Relaxed crystal structures

K6BaBr8 (Fm-3m), relaxed in r2SCAN+rVV10:
{"group": "Fm-3m", "cell": {"a": 13.147}, "sites": [["K", "24d", 0, 0.25, 0.25], ["Ba", "4a", 0, 0, 0], ["Br", "8c", 0.25, 0.25, 0.25], ["Br", "24e", 0.2422, 0, 0]]}

Tl6CdBr8 (Fm-3m), relaxed in r2SCAN+rVV10:
{"group": "Fm-3m", "cell": {"a": 13.094}, "sites": [["Tl", "24d", 0, 0.25, 0.25], ["Cd", "4a", 0, 0, 0], ["Br", "8c", 0.25, 0.25, 0.25], ["Br", "24e", 0.2146, 0, 0]]}

Ag6CdBr8 (Fm-3m), relaxed in r2SCAN+rVV10:
{"group": "Fm-3m", "cell": {"a": 11.444}, "sites": [["Ag", "24d", 0, 0.25, 0.25], ["Cd", "4a", 0, 0, 0], ["Br", "8c", 0.25, 0.25, 0.25], ["Br", "24e", 0.2439, 0, 0]]}

Ba6ZrO8 (Fm-3m), relaxed in r2SCAN+rVV10:
{"group": "Fm-3m", "cell": {"a": 10.731}, "sites": [["Ba", "24d", 0, 0.25, 0.25], ["Zr", "4a", 0, 0, 0], ["O", "8c", 0.25, 0.25, 0.25], ["O", "24e", 0.2009, 0, 0]]}

Ag6CdCl8 (Fm-3m), relaxed in r2SCAN+rVV10:
{"group": "Fm-3m", "cell": {"a": 10.979}, "sites": [["Ag", "24d", 0, 0.25, 0.25], ["Cd", "4a", 0, 0, 0], ["Cl", "8c", 0.25, 0.25, 0.25], ["Cl", "24e", 0.2407, 0, 0]]}

K6CdBr8 (Fm-3m), relaxed in r2SCAN+rVV10:
{"group": "Fm-3m", "cell": {"a": 12.948}, "sites": [["K", "24d", 0, 0.25, 0.25], ["Cd", "4a", 0, 0, 0], ["Br", "8c", 0.25, 0.25, 0.25], ["Br", "24e", 0.2177, 0, 0]]}

Na6SrBr8 (Fm-3m), relaxed in r2SCAN+rVV10:
{"group": "Fm-3m", "cell": {"a": 11.888}, "sites": [["Na", "24d", 0, 0.25, 0.25], ["Sr", "4a", 0, 0, 0], ["Br", "8c", 0.25, 0.25, 0.25], ["Br", "24e", 0.2525, 0, 0]]}

Li6MgBr8 (Fm-3m), relaxed in r2SCAN+rVV10:
{"group": "Fm-3m", "cell": {"a": 10.887}, "sites": [["Li", "24d", 0, 0.25, 0.25], ["Mg", "4a", 0, 0, 0], ["Br", "8c", 0.25, 0.25, 0.25], ["Br", "24e", 0.2448, 0, 0]]}

Na6CdCl8 (Fm-3m), relaxed in r2SCAN+rVV10:
{"group": "Fm-3m", "cell": {"a": 11.113}, "sites": [["Na", "24d", 0, 0.25, 0.25], ["Cd", "4a", 0, 0, 0], ["Cl", "8c", 0.25, 0.25, 0.25], ["Cl", "24e", 0.2379, 0, 0]]}

Na6MgCl8 (Fm-3m), relaxed in r2SCAN+rVV10:
{"group": "Fm-3m", "cell": {"a": 11.068}, "sites": [["Na", "24d", 0, 0.25, 0.25], ["Mg", "4a", 0, 0, 0], ["Cl", "8c", 0.25, 0.25, 0.25], ["Cl", "24e", 0.2283, 0, 0]]}

Li6CdCl8 (Fm-3m), relaxed in r2SCAN+rVV10:
{"group": "Fm-3m", "cell": {"a": 10.29}, "sites": [["Li", "24d", 0, 0.25, 0.25], ["Cd", "4a", 0, 0, 0], ["Cl", "8c", 0.25, 0.25, 0.25], ["Cl", "24e", 0.2524, 0, 0]]}

Li6CaCl8 (Fm-3m), relaxed in r2SCAN+rVV10:
{"group": "Fm-3m", "cell": {"a": 10.37}, "sites": [["Li", "24d", 0, 0.25, 0.25], ["Ca", "4a", 0, 0, 0], ["Cl", "8c", 0.25, 0.25, 0.25], ["Cl", "24e", 0.2557, 0, 0]]}

Li6MgCl8 (Fm-3m), relaxed in r2SCAN+rVV10:
{"group": "Fm-3m", "cell": {"a": 10.192}, "sites": [["Li", "24d", 0, 0.25, 0.25], ["Mg", "4a", 0, 0, 0], ["Cl", "8c", 0.25, 0.25, 0.25], ["Cl", "24e", 0.2436, 0, 0]]}
